Relaxed structures: amorphous As22In17S49Se12

A learned potential made each cell by melting and quenching, and DFT then relaxed it at 0 K.

A cell of the glass, with its volume free (As21In17S48Se12), relaxed in r2SCAN+rVV10:
98
Lattice="13.6885 0 0 0 13.6885 0 0 0 13.6885" pbc="T T T"
S 10.554 0.105 0.119
S 9.707 5.452 0.17
In 11.135 11.267 0.235
S 4.93 8.181 0.386
As 10.428 3.248 0.46
S 8.665 10.434 0.725
S 8.225 2.584 0.8
As 7.668 4.741 0.798
As 2.157 1.471 0.851
S 1.179 8.905 1.045
Se 4.316 4.605 1.19
S 3.758 11.379 1.222
As 3.242 6.817 1.302
In 1.078 11.527 1.657
As 7.307 11.877 1.825
In 12.501 8.688 2.182
S 1.469 0.232 2.477
S 11.313 3.263 2.489
S 12.345 11.211 2.481
S 1.071 5.442 2.856
S 7.802 5.521 2.931
S 10.155 7.94 2.898
S 8.795 13.034 2.974
S 5.716 2.364 3.069
In 10.583 5.476 3.293
Se 4.553 7.413 3.276
S 6.764 10.227 3.444
S 13.159 6.528 3.598
In 4.241 10.399 3.662
S 4.789 13.105 4.004
Se 1.734 10.193 4.187
As 3.947 1.549 4.315
S 2.292 4.76 4.349
In 7.193 0.608 4.41
In 6.658 4.09 4.734
As 3.368 6.598 5.242
S 8.6 2.553 5.322
In 10.011 8.176 5.357
Se 10.378 10.966 5.384
S 9.765 5.622 5.691
In 7.81 10.748 5.789
S 4.943 1.875 6.292
Se 5.153 5.481 6.347
S 7.685 8.338 6.373
S 12.905 1.23 6.535
S 13.364 4.616 6.474
S 4.434 10.332 6.508
As 2.129 10.694 6.641
S 7.206 12.966 6.598
S 12.173 8.414 6.72
S 2.154 12.904 6.816
In 4.652 13.058 6.803
In 11.474 5.782 7.518
As 11.107 10.264 7.622
In 9.046 2.022 7.748
S 12.962 11.546 7.766
As 13.522 2.914 7.917
Se 2.29 3.046 7.858
S 10.107 13.422 7.966
Se 1.669 6.836 8.051
As 12.287 13.676 8.37
S 7.506 5.281 8.822
S 10.652 3.573 8.942
In 7.78 7.889 8.963
S 5.147 7.803 9.162
S 7.68 10.468 9.206
S 7.083 1.998 9.286
In 5.078 10.355 9.278
As 2.372 4.872 9.398
S 4.943 13.02 9.426
S 10.419 6.894 9.48
As 7.184 13.461 9.503
Se 2.436 10.543 9.711
As 1.727 8.329 9.937
As 9.291 5.003 10.135
S 0.272 4.89 10.29
S 13.344 8.683 10.449
Se 2.401 0.919 11.054
S 10.61 11.488 11.344
In 5.592 7.657 11.604
S 2.59 7.27 11.661
As 10.008 13.668 11.673
Se 8.214 7.895 11.771
In 8.168 10.557 11.8
Se 6.338 5.019 11.89
S 5.404 10.465 11.953
Se 7.55 13.261 11.982
S 12.839 2.153 12.222
As 0.644 3.972 12.318
As 4.283 3.971 12.534
As 0.737 0.665 12.712
In 0.009 7.771 12.741
S 5.357 1.997 12.807
As 3.873 0.322 12.922
S 0.231 12.253 12.867
As 3.598 9.9 13.225
S 13.041 5.397 13.447
S 11.473 8.693 13.532

A cell of the glass, with its volume free (As23In17S50Se12), relaxed in r2SCAN+rVV10:
102
Lattice="13.7429 0 0 0 13.7429 0 0 0 13.7429" pbc="T T T"
As 11.43 4.875 0.029
In 0.672 1.26 0.05
S 6.267 0.379 0.182
S 9.341 11.974 0.23
In 13.145 7.854 0.412
S 3.339 11.787 0.716
S 3.516 7.743 0.839
In 10.883 0.338 0.895
S 8.196 4.265 1.132
S 11.1 6.6 1.378
In 4.755 9.771 1.428
As 7.611 12.79 1.568
In 4.106 0.189 1.729
S 2.406 1.938 1.719
Se 12.55 2.14 1.931
S 5.023 4.861 1.899
As 6.532 3.153 2.148
S 0.529 9.158 2.167
S 8.783 0.734 2.383
Se 7.056 8.908 2.521
S 1.628 5.262 2.878
As 13.715 0.241 3.15
In 2.47 7.653 3.148
S 11.774 12.711 3.332
As 3.467 4.201 3.483
S 5.383 0.12 3.83
In 12.949 10.442 3.928
Se 10.517 9.311 4.105
S 4.072 9.575 4.079
S 1.529 11.469 4.168
Se 9.536 5.547 4.495
As 11.662 6.729 4.513
As 5.972 8.482 4.503
Se 6.953 3.64 4.553
S 4.486 5.899 4.72
S 10.266 2.103 4.766
Se 12.716 4.427 5.021
S 0.079 0.983 5.238
As 3.802 0.791 5.288
As 8.046 1.625 5.305
S 0.907 7.536 5.412
In 11.611 13.674 5.879
S 7.568 10.013 5.976
As 10.552 3.992 6.074
As 1.521 11.907 6.342
S 3.733 12.485 6.355
As 10.71 9.493 6.493
S 12.445 11.039 6.513
As 7.059 12.173 6.46
S 2.475 3.918 6.755
S 11.56 7.363 6.782
S 5.136 1.54 6.921
As 3.821 5.695 6.913
In 0.485 5.434 6.993
S 9.321 12.781 7.011
S 8.194 2.437 7.448
As 0.646 8.739 7.361
S 2.429 10.066 7.37
S 5.592 4.596 7.818
Se 11.51 1.231 8.33
In 7.399 9.174 8.374
As 9.168 0.719 8.582
Se 1.657 0.992 8.593
Se 8.546 6.705 8.56
S 1.705 7.205 8.619
S 6.514 11.804 8.556
S 5.186 8.063 8.704
In 4.435 13.541 8.68
S 12.96 4.664 9.073
As 6.319 6.186 9.218
S 0.508 13.109 9.572
Se 11.946 8.418 9.769
In 0.973 3.107 10.042
S 3.598 11.622 10.319
S 5.962 0.673 10.523
As 5.253 2.818 10.563
S 7.305 3.788 10.581
S 2.581 4.906 10.645
In 0.163 6.584 10.582
S 8.451 9.822 10.629
S 10.57 12.133 10.632
In 12.079 0.336 11.164
As 12.9 10.033 11.326
As 1.725 12.338 11.406
In 10.014 7.93 11.604
Se 10.129 5.291 11.702
As 6.67 8.904 11.802
S 13.201 2.498 11.894
As 8.904 12.963 11.875
S 5.128 6.302 11.978
Se 1.087 8.758 12.048
S 2.6 0.539 12.052
S 9.853 1.243 12.344
In 4.798 12.64 12.393
In 7.417 5.215 12.726
S 4.734 2.943 12.767
As 3.546 4.882 12.751
S 13.499 5.604 13.011
S 11.486 9.502 13.045
S 6.317 10.663 13.139
S 7.997 7.765 13.244
S 12.952 12.953 13.403

A cell of the glass, with its volume free (As21In17S48Se12), relaxed in r2SCAN+rVV10:
98
Lattice="13.7492 0 0 0 13.7492 0 0 0 13.7492" pbc="T T T"
As 11.145 9.132 0.117
As 12.711 2.029 0.17
S 13.072 8.015 0.196
As 12.346 12.184 1.046
In 1.09 9.682 1.201
Se 0.403 0.158 1.292
S 0.654 4.804 1.318
In 2.572 6.397 1.401
Se 7.099 1.425 1.652
As 9.001 6.906 1.849
Se 10.715 5.273 1.876
S 10.577 13.147 2.152
As 4.709 9.984 2.312
S 3.083 11.46 2.329
In 4.943 13.605 2.263
S 3.49 2.35 2.438
As 5.271 3.778 2.389
S 6.504 11.386 2.364
In 12.869 6.613 2.525
Se 10.408 8.787 2.455
S 13.116 10.868 2.633
Se 4.562 6.187 3.027
S 1.262 7.886 3.15
In 13.609 0.462 3.845
S 12.548 2.748 3.832
S 9.087 2.977 3.876
S 8.077 6.305 3.906
As 10.485 11.905 4.062
S 5.753 3.58 4.614
S 4.914 9.414 4.686
S 5.09 0.005 4.778
As 10.742 1.716 4.793
In 7.235 1.501 4.909
In 6.764 11.367 4.964
In 3.483 2.308 5.067
S 1.801 4.311 5.056
S 8.708 13.05 5.074
In 3.004 6.499 5.174
In 9.839 5.031 5.344
Se 12.114 6.368 5.266
S 12.168 12.743 5.27
As 2.949 10.223 5.581
S 1.459 0.729 5.75
S 8.461 9.538 5.901
In 7.154 7.404 6.042
In 13.242 4.154 6.152
Se 1.883 8.37 6.63
Se 10.882 2.863 6.882
S 4.99 6.44 6.871
As 1.179 12.409 6.901
S 7.311 1.918 7.447
S 8.448 5.677 7.381
S 6.019 11.724 7.404
In 6.229 4.325 7.529
S 4.001 2.767 7.561
As 5.244 0.907 7.852
As 4.047 10.715 7.852
In 8.152 10.35 8.285
S 13.161 13.056 8.272
S 2.822 12.613 8.368
Se 13.463 4.001 8.752
S 6.706 8.5 9.107
As 1.328 5.662 9.259
S 8.987 12.468 9.298
S 0.498 9.769 9.56
S 10.317 9.424 9.779
S 6.23 4.211 10.126
S 3.704 7.848 10.089
S 2.807 4.276 10.224
S 0.089 13.227 10.151
Se 4.982 0.965 10.27
S 8.97 2.398 10.412
As 8.381 4.55 10.751
As 5.453 9.093 10.902
As 6.056 12.652 10.915
As 11.207 2.287 11.039
As 13.268 11.126 11.022
As 9.914 11.315 10.977
S 0.346 6.399 11.234
As 8.745 8.201 11.22
In 4.608 5.804 11.358
In 1.668 8.642 11.492
Se 0.45 2.193 12.082
S 8.169 10.202 12.123
S 6.235 7.572 12.377
S 4.486 12.019 12.473
S 7.442 13.466 12.522
S 11.029 3.952 12.643
In 1.448 4.497 12.605
S 1.138 11.067 12.612
S 11.255 0.667 12.752
S 10.173 7.4 12.821
As 6.264 1.483 13.149
S 7.908 4.553 13.067
Se 4.001 0.182 13.459
S 3.828 4.711 13.474
S 9.313 3.177 13.57
S 2.942 8.446 13.699

A cell of the glass, with its volume free (As21In17S48Se12), relaxed in r2SCAN+rVV10:
98
Lattice="13.6514 0 0 0 13.6514 0 0 0 13.6514" pbc="T T T"
S 6.229 9.819 0.078
S 10.863 9.994 0.161
In 11.887 4.408 0.336
As 9.195 1.994 0.409
S 4.395 2.9 0.493
S 6.488 5.632 0.596
S 1.482 5.598 0.803
As 3.462 0.82 1.127
S 1.382 1.689 1.407
In 11.447 7.697 1.426
S 11.168 1.964 1.623
S 10.483 11.404 1.589
S 8.898 7.68 1.775
S 7.627 2.477 1.946
As 8.266 5.415 2.031
Se 2.533 11.561 2.089
S 3.776 8.19 2.319
In 4.989 4.385 2.447
S 11.681 5.462 2.607
S 13.231 9.028 2.82
As 4.523 10.349 2.882
In 0.508 5.106 3.164
S 6.153 13.056 3.399
As 7.959 11.682 3.477
S 13.441 13.153 3.553
In 11.929 11.177 3.688
S 6.683 5.965 3.792
S 3.1 5.288 3.912
S 9.528 13.21 3.887
In 7.813 1.396 4.245
As 3.122 7.529 4.308
As 1.597 12.088 4.252
Se 0.414 7.651 4.386
Se 13.649 2.959 4.538
Se 5.44 2.805 4.625
Se 3.035 0.443 4.664
As 7.359 8.762 4.979
S 4.103 10.276 5.055
S 8.914 3.654 5.167
S 9.461 8.065 5.349
As 6.871 4.56 5.586
S 7.631 10.985 5.699
In 5.229 12.505 5.754
S 11.479 11.237 6.185
S 7.081 0.721 6.704
S 1.746 6.135 6.742
In 0.34 4.046 6.787
S 6.407 7.843 6.837
As 2.195 0.508 6.944
S 11.571 5.374 7.216
S 10.66 1.162 7.298
In 9.928 9.513 7.324
Se 3.088 2.75 7.529
As 0.204 7.569 7.51
S 1.485 9.356 7.473
In 9.818 3.524 7.661
Se 3.753 12.686 7.946
As 8.738 13.371 7.882
As 5.914 9.66 8.102
In 13.114 10.759 8.094
S 7.536 4.23 8.566
S 13.629 2.923 9.043
Se 8.052 10.334 8.988
In 12.273 0.786 9.22
S 11.549 9.193 9.185
As 11.395 6.088 9.424
S 0.244 12.643 9.442
As 6.424 2.44 9.516
As 2.121 2.251 9.71
Se 0.202 6.209 9.807
As 3.238 8.035 9.755
S 5.47 8.41 9.936
Se 8.135 0.753 9.962
S 10.721 4.011 10.148
S 2.234 9.912 10.478
S 2.919 3.955 10.859
S 5.201 11.657 10.872
In 8.429 4.809 11.049
S 8.504 7.254 11.108
S 11.135 0.803 11.507
Se 10.423 12.376 11.486
As 5.146 0.139 11.627
S 6.597 3.216 11.597
Se 3.38 7.188 12.076
As 12.397 11.012 12.161
As 7.01 11.305 12.235
S 13.262 3.135 12.35
In 0.565 6.982 12.421
S 3.045 0.19 12.63
As 2.879 9.573 12.658
S 11.75 6.703 12.768
In 2.012 3.45 13.228
In 7.555 7.804 13.254
S 9.439 4.198 13.436
S 6.467 13.227 13.383
S 0.866 9.199 13.49
S 13.561 12.281 13.506
In 12.787 0.953 13.604

A cell of the glass, with its volume free (As23In17S50Se12), relaxed in r2SCAN+rVV10:
102
Lattice="13.7218 0 0 0 13.7218 0 0 0 13.7218" pbc="T T T"
S 6.732 9.172 0.28
S 6.06 13.491 0.327
In 7.454 5.855 0.422
As 10.858 0.446 0.527
S 10.306 10.011 0.606
Se 4.076 2.593 0.843
Se 2.294 12.795 1.073
As 3.922 4.999 1.276
Se 13.379 9.352 1.411
As 7.844 12.527 1.43
S 12.372 12.744 1.395
As 12.236 3.18 1.584
S 0.796 2.991 1.717
S 3.351 8.307 1.862
S 9.134 0.594 2.033
S 11.74 5.329 2.069
S 8.894 6.981 2.13
As 7.989 8.986 2.202
As 11.649 10.705 2.347
In 4.963 0.607 2.531
S 5.724 5.531 2.5
As 4.71 9.956 2.621
In 1.334 9.225 3.351
S 6.729 12.378 3.423
S 6.724 2.056 3.711
S 6.221 8.711 3.703
Se 2.382 5.377 3.824
As 1.056 3.348 3.948
As 9.585 3.73 4.105
S 3.109 0.358 4.181
Se 11.691 4.973 4.254
S 3.225 10.699 4.302
S 3.073 2.376 4.428
In 5.973 4.244 4.627
S 10.707 8.808 4.691
In 8.137 0.339 4.923
S 13.458 11.118 4.885
S 10.071 12.3 5.017
S 8.283 5.233 5.237
Se 0.422 7.715 5.283
As 9.152 10.206 5.432
S 13.199 1.294 5.596
S 9.759 2.317 5.889
S 4.229 7.26 5.888
As 12.61 9.396 6.032
As 2.785 5.536 6.33
In 12.214 12.915 6.393
In 3.568 9.536 6.556
S 4.667 4.219 6.716
Se 7.207 7.741 6.954
S 13.155 4.442 7.099
As 5.006 12.906 7.164
S 7.18 0.006 7.279
S 5.735 10.731 7.263
In 9.24 4.328 7.546
As 13.233 2.255 7.663
S 10.503 6.612 7.71
S 9.793 10.091 7.684
Se 1.876 2.062 8.235
S 13.298 11.801 8.342
In 5.467 6.443 8.414
As 8.944 8.023 8.514
S 10.492 13.706 8.519
In 8.541 12.141 8.747
S 2.541 10.042 8.77
S 7.18 4.514 9.075
Se 3.14 5.683 9.192
S 4.485 13.219 9.301
As 6.04 2.313 9.373
In 12.384 5.353 9.376
S 13.18 7.904 9.379
S 10.576 3.537 9.639
As 1.528 0.237 9.805
In 1.982 7.841 9.877
In 4.827 10.697 9.915
As 11.979 12.666 9.91
S 5.566 8.224 10.489
S 13.117 0.793 10.591
S 7.662 1.502 10.71
S 0.582 4.452 10.75
Se 7.331 11.455 10.901
Se 4.647 3.135 11.026
Se 10.468 9.65 11.007
In 8.678 4.039 11.187
As 12.676 8.423 11.548
In 7.812 8.879 11.636
S 2.452 0.984 11.774
S 0.806 11.669 11.9
S 8.627 6.517 11.985
S 11.815 6.439 12.176
S 1.806 7.921 12.321
S 4.21 10.76 12.489
S 9.797 12.989 12.595
As 13.686 5.13 12.739
As 11.285 11.235 12.734
In 6.187 2.115 12.903
In 4.248 8.214 12.935
As 0.838 13.712 12.996
S 12.218 3.369 13.071
S 5.078 5.793 13.099
As 2.109 10.751 13.496
S 8.232 3.456 13.62
